Relaxed structures: R-3c GaF3(10-14) on Pn-3m Ag2O(100)

2 cells of GaF3(10-14) on 3 of Ag2O(100), with [1-210] along [010]; the film is strained by −0.1% and −2.1% in the plane and +1.2% along its normal. The learned potential PET-MAD placed the film on the substrate, for up to three pairs of terminations. DFT then relaxed up to 6 Å on each side of the interface, with the rest of the substrate held and the rest of the film rigid, and the same atoms of each slab alone.

The interface (60 Ag, 84 F, 28 Ga and 30 O atoms), relaxed in r2SCAN+rVV10:
202
Lattice="4.7286 0 0 0 14.1857 0 0 0 56" pbc="T T F"
Ag 3.579 1.167 7.531
Ag 3.579 5.896 7.531
Ag 3.579 10.625 7.531
O 2.055 2.689 7.758
O 2.055 7.417 7.758
O 2.055 12.146 7.758
Ag 1.121 1.397 9.029
Ag 3.346 3.624 9.03
Ag 1.121 6.126 9.029
Ag 3.346 8.352 9.03
Ag 1.121 10.854 9.029
Ag 3.346 13.081 9.03
O 0.004 0.011 10.118
O 0.004 4.739 10.118
O 0.004 9.468 10.118
Ag 3.56 1.176 11.349
Ag 1.177 3.559 11.333
Ag 3.56 5.904 11.349
Ag 1.177 8.288 11.333
Ag 3.56 10.633 11.349
Ag 1.177 13.016 11.333
O 2.364 2.364 12.528
O 2.364 7.093 12.528
O 2.364 11.821 12.528
Ag 1.182 1.182 13.71
Ag 3.546 3.546 13.71
Ag 1.182 5.911 13.71
Ag 3.546 8.275 13.71
Ag 1.182 10.639 13.71
Ag 3.546 13.004 13.71
O 0 0 14.892
O 0 4.729 14.892
O 0 9.457 14.892
Ag 3.546 1.182 16.075
Ag 1.182 3.546 16.075
Ag 3.546 5.911 16.075
Ag 1.182 8.275 16.075
Ag 3.546 10.639 16.075
Ag 1.182 13.004 16.075
O 2.364 2.364 17.257
O 2.364 7.093 17.257
O 2.364 11.821 17.257
Ag 1.182 1.182 18.439
Ag 3.546 3.546 18.439
Ag 1.182 5.911 18.439
Ag 3.546 8.275 18.439
Ag 1.182 10.639 18.439
Ag 3.546 13.004 18.439
O 0 0 19.621
O 0 4.729 19.621
O 0 9.457 19.621
Ag 3.546 1.182 20.803
Ag 1.182 3.546 20.803
Ag 3.546 5.911 20.803
Ag 1.182 8.275 20.803
Ag 3.546 10.639 20.803
Ag 1.182 13.004 20.803
O 2.364 2.364 21.985
O 2.364 7.093 21.985
O 2.364 11.821 21.985
Ag 1.182 1.182 23.167
Ag 3.546 3.546 23.167
Ag 1.182 5.911 23.167
Ag 3.546 8.275 23.167
Ag 1.182 10.639 23.167
Ag 3.546 13.004 23.167
O 0 0 24.349
O 0 4.729 24.349
O 0 9.457 24.349
Ag 3.197 10.361 25.395
Ag 0.991 12.736 25.436
Ag 3.564 1.273 25.525
Ag 3.469 5.806 25.543
Ag 1.204 3.578 25.572
Ag 1.049 8.155 25.572
O 1.864 11.301 26.645
O 2.208 6.888 26.724
O 2.46 2.501 26.797
Ag 3.357 12.644 27.316
Ag 1.152 0.974 27.437
Ag 0.183 10.325 27.633
Ag 3.933 3.825 27.731
Ag 3.463 7.878 28.044
Ag 1.093 5.953 28.172
O 4.677 13.774 28.365
Ag 1.621 3.206 29.181
O 4.235 9.21 29.437
Ag 2.111 9.95 29.375
Ag 1.522 12.932 29.396
O 4.646 4.96 29.52
F 3.749 2.206 29.76
F 3.217 11.864 30.335
F 1.364 1.092 30.412
F 1.509 7.895 30.468
Ga 4.703 8.658 31.155
Ga 4.6 1.645 31.3
Ga 4.692 5.209 31.295
F 3.917 6.925 31.282
F 0.655 10.621 31.322
F 3.939 14.048 31.368
F 0.633 3.417 31.501
Ga 4.578 12.3 31.474
F 1.463 5.79 32.214
F 3.184 9.331 32.183
F 3.106 2.238 32.304
F 1.435 12.908 32.273
F 3.728 4.858 32.856
F 0.744 8.473 32.914
F 0.696 1.309 33.018
F 3.787 11.934 33.089
Ga 2.273 9.012 33.834
Ga 2.226 1.909 33.913
F 1.61 3.704 33.941
Ga 2.267 5.466 33.902
F 2.922 7.232 33.898
F 1.602 10.796 33.883
F 2.908 0.128 33.954
Ga 2.246 12.558 33.973
F 0.741 6.043 34.844
F 3.761 2.484 34.868
F 3.743 9.585 34.861
F 0.707 13.137 34.857
F 1.4 8.697 35.522
F 1.406 1.571 35.584
F 3.117 5.135 35.551
F 3.081 12.21 35.618
F 3.962 0.39 36.518
Ga 4.62 2.164 36.517
F 0.547 3.937 36.516
Ga 4.62 5.71 36.515
F 3.962 7.483 36.518
Ga 4.62 9.256 36.517
F 0.547 11.03 36.516
Ga 4.62 12.803 36.515
F 3.099 2.738 37.467
F 1.415 6.283 37.466
F 3.099 9.831 37.467
F 1.415 13.376 37.466
F 0.733 1.859 38.184
F 3.778 5.403 38.184
F 0.733 8.952 38.184
F 3.778 12.496 38.184
F 2.911 0.656 39.135
Ga 2.256 2.429 39.134
F 1.598 4.202 39.137
Ga 2.255 5.975 39.136
F 2.911 7.748 39.135
Ga 2.256 9.522 39.134
F 1.598 11.295 39.137
Ga 2.255 13.068 39.136
F 3.779 3.002 40.085
F 0.734 6.55 40.086
F 3.779 10.095 40.085
F 0.734 13.642 40.086
F 1.414 2.122 40.803
F 3.098 5.671 40.803
F 1.414 9.215 40.803
F 3.098 12.764 40.803
F 3.962 0.921 41.756
Ga 4.62 2.694 41.755
F 0.547 4.467 41.754
Ga 4.62 6.241 41.754
F 3.962 8.014 41.756
Ga 4.62 9.787 41.755
F 0.547 11.56 41.754
Ga 4.62 13.334 41.754
F 3.099 3.268 42.705
F 1.415 6.814 42.704
F 3.099 10.361 42.705
F 1.415 13.907 42.704
F 0.721 2.376 43.427
F 3.793 5.924 43.428
F 0.721 9.469 43.427
F 3.793 13.017 43.428
F 2.907 1.194 44.35
F 1.601 4.74 44.347
F 2.907 8.287 44.35
F 1.601 11.833 44.347
Ga 2.228 2.955 44.366
Ga 2.283 6.5 44.367
Ga 2.228 10.048 44.366
Ga 2.283 13.593 44.367
F 0.783 0.036 45.282
F 3.73 3.584 45.276
F 0.783 7.128 45.282
F 3.73 10.676 45.276
F 1.402 2.668 46.077
F 3.113 6.214 46.078
F 1.402 9.761 46.077
F 3.113 13.307 46.078
F 3.954 1.444 46.85
F 0.567 4.988 46.849
F 3.954 8.536 46.85
F 0.567 12.081 46.849
Ga 4.554 3.237 46.926
Ga 4.687 6.78 46.931
Ga 4.554 10.33 46.926
Ga 4.687 13.872 46.931
F 0.837 0.049 48.375
F 3.646 3.61 48.35
F 0.837 7.142 48.375
F 3.646 10.703 48.35

The strained slab of R-3c GaF3(10-14) alone (84 F and 28 Ga atoms), relaxed in r2SCAN+rVV10:
112
Lattice="4.7286 0 0 0 14.1857 0 0 0 32" pbc="T T F"
F 0.837 1.142 6.824
F 3.554 4.685 6.837
F 0.838 8.236 6.824
F 3.553 11.775 6.835
Ga 4.639 1.521 8.233
Ga 4.494 5.067 8.236
Ga 4.639 8.614 8.232
Ga 4.494 12.159 8.234
F 0.506 3.317 8.294
F 3.9 6.862 8.292
F 0.508 10.41 8.293
F 3.899 13.954 8.291
F 3.052 2.091 9.065
F 1.354 5.638 9.067
F 3.051 9.181 9.066
F 1.354 12.731 9.065
F 0.721 1.181 9.883
F 3.685 4.726 9.887
F 0.721 8.273 9.883
F 3.688 11.822 9.886
F 2.857 0.027 10.795
Ga 2.232 1.812 10.779
F 1.552 3.574 10.798
Ga 2.174 5.359 10.78
F 2.857 7.12 10.797
Ga 2.231 8.905 10.78
F 1.549 10.666 10.796
Ga 2.174 12.452 10.779
F 3.74 2.398 11.713
F 0.666 5.945 11.713
F 3.741 9.488 11.712
F 0.664 13.037 11.711
F 1.368 1.502 12.444
F 3.037 5.048 12.445
F 1.367 8.592 12.445
F 3.038 12.142 12.444
F 3.91 0.304 13.383
Ga 4.567 2.078 13.383
F 0.495 3.851 13.382
Ga 4.568 5.624 13.381
F 3.91 7.397 13.383
Ga 4.567 9.171 13.383
F 0.495 10.944 13.382
Ga 4.568 12.717 13.381
F 3.046 2.652 14.333
F 1.363 6.197 14.332
F 3.046 9.745 14.333
F 1.363 13.29 14.332
F 0.681 1.773 15.05
F 3.726 5.317 15.05
F 0.681 8.866 15.05
F 3.726 12.41 15.05
F 2.859 0.57 16.001
Ga 2.204 2.343 16
F 1.546 4.116 16.003
Ga 2.203 5.89 16.002
F 2.859 7.663 16.001
Ga 2.204 9.436 16
F 1.546 11.209 16.003
Ga 2.203 12.982 16.002
F 3.727 2.916 16.951
F 0.682 6.464 16.952
F 3.727 10.009 16.951
F 0.682 13.557 16.952
F 1.362 2.036 17.669
F 3.045 5.585 17.669
F 1.362 9.129 17.669
F 3.045 12.678 17.669
F 3.91 0.835 18.622
Ga 4.567 2.608 18.621
F 0.495 4.382 18.62
Ga 4.568 6.155 18.619
F 3.91 7.928 18.622
Ga 4.567 9.701 18.621
F 0.495 11.474 18.62
Ga 4.568 13.248 18.619
F 3.046 3.183 19.571
F 1.363 6.728 19.57
F 3.046 10.276 19.571
F 1.363 13.821 19.57
F 0.669 2.291 20.293
F 3.741 5.838 20.294
F 0.669 9.383 20.293
F 3.741 12.931 20.294
F 2.854 1.109 21.216
Ga 2.176 2.869 21.232
F 1.549 4.654 21.213
Ga 2.231 6.415 21.233
F 2.854 8.201 21.216
Ga 2.176 9.962 21.232
F 1.549 11.747 21.213
Ga 2.231 13.507 21.233
F 3.678 3.498 22.142
F 0.731 7.043 22.148
F 3.678 10.591 22.142
F 0.731 14.135 22.148
F 1.35 2.582 22.943
F 3.061 6.129 22.944
F 1.35 9.675 22.943
F 3.061 13.221 22.944
F 3.901 1.358 23.716
F 0.514 4.902 23.714
F 3.901 8.451 23.716
F 0.514 11.995 23.714
Ga 4.502 3.151 23.792
Ga 4.635 6.694 23.797
Ga 4.502 10.244 23.792
Ga 4.635 13.787 23.797
F 3.594 3.524 25.216
F 0.784 7.056 25.241
F 3.594 10.617 25.216
F 0.784 14.149 25.241
